Relaxed structures: Cmcm YGe(001) on P63/mmc Ru(10-10)

2 cells of YGe(001) on 4 of Ru(10-10), with [100] along [0001]; the film is strained by +1.0% and −0.2% in the plane and +0.1% along its normal. The learned potential PET-MAD placed the film on the substrate, for up to three pairs of terminations. DFT then relaxed up to 6 Å on each side of the interface, with the rest of the substrate held and the rest of the film rigid, and the same atoms of each slab alone.

The interface (12 Ge, 40 Ru and 12 Y atoms), relaxed in r2SCAN+rVV10:
64
Lattice="0 4.2669 0 -10.7966 0 0 0 0 35.84" pbc="T T F"
Ru -8.097 3.196 6.967
Ru -5.397 3.196 6.967
Ru -2.698 3.196 6.967
Ru 0.001 3.196 6.967
Ru -9.445 1.063 7.629
Ru -6.746 1.063 7.629
Ru -4.047 1.063 7.629
Ru -1.348 1.063 7.629
Ru -9.448 3.199 9.153
Ru -6.749 3.199 9.153
Ru -4.05 3.199 9.153
Ru -1.35 3.199 9.153
Ru -8.098 1.065 9.922
Ru -5.399 1.065 9.922
Ru -2.699 1.065 9.922
Ru 0 1.065 9.922
Ru -8.098 3.2 11.507
Ru -5.399 3.2 11.507
Ru -2.7 3.2 11.507
Ru -0.001 3.2 11.507
Ru -9.444 1.074 12.264
Ru -6.756 1.062 12.261
Ru -4.045 1.058 12.264
Ru -1.357 1.07 12.261
Ru -9.444 3.224 13.858
Ru -6.759 3.182 13.851
Ru -4.046 3.175 13.859
Ru -1.361 3.217 13.851
Ru -8.093 1.065 14.61
Ru -5.418 1.053 14.571
Ru -2.694 1.067 14.61
Ru -0.02 1.079 14.571
Ru -5.421 3.169 16.072
Ru -0.023 3.23 16.072
Ru -8.1 3.225 16.193
Ru -2.701 3.174 16.193
Ru -4.053 0.974 16.84
Ru -9.452 1.157 16.84
Ru -6.73 1.009 16.926
Ru -1.331 1.123 16.925
Ge -2.659 0 18.71
Ge -8.054 2.139 18.707
Y -5.082 2.504 18.841
Y -10.485 3.894 18.84
Y -2.064 2.141 20.816
Y -7.463 4.263 20.813
Ge -4.436 0.175 20.925
Ge -9.835 1.96 20.925
Ge -2.64 0.01 22.839
Ge -8.038 2.126 22.837
Y -5.07 2.196 22.874
Y -10.468 4.206 22.874
Y -7.492 0.002 24.846
Ge -4.503 0.001 24.836
Ge -9.902 2.134 24.836
Y -2.094 2.135 24.846
Ge -2.652 0.004 26.853
Ge -8.05 2.138 26.853
Y -5.054 2.133 26.877
Y -10.452 4.266 26.877
Y -7.535 0.002 28.816
Y -2.136 2.135 28.816
Ge -4.24 0 28.87
Ge -9.638 2.134 28.87

The strained slab of Cmcm YGe(001) alone (12 Ge and 12 Y atoms), relaxed in r2SCAN+rVV10:
24
Lattice="0 4.2669 0 -10.7966 0 0 0 0 23.04" pbc="T T F"
Ge -2.947 0.001 6.472
Ge -8.345 2.134 6.472
Y -10.442 0.001 6.575
Y -5.043 2.134 6.575
Y -7.503 0.001 8.49
Ge -4.477 0.001 8.516
Ge -9.875 2.135 8.516
Y -2.104 2.134 8.49
Y -10.48 0.001 10.526
Ge -2.639 0.001 10.533
Ge -8.037 2.135 10.533
Y -5.082 2.134 10.526
Y -7.502 0.001 12.499
Ge -4.514 0 12.489
Ge -9.912 2.134 12.489
Y -2.104 2.135 12.499
Ge -2.662 0.004 14.506
Ge -8.06 2.137 14.506
Y -5.064 2.133 14.531
Y -10.462 4.266 14.531
Y -7.545 0.001 16.47
Ge -4.25 0 16.524
Ge -9.649 2.133 16.524
Y -2.147 2.135 16.47
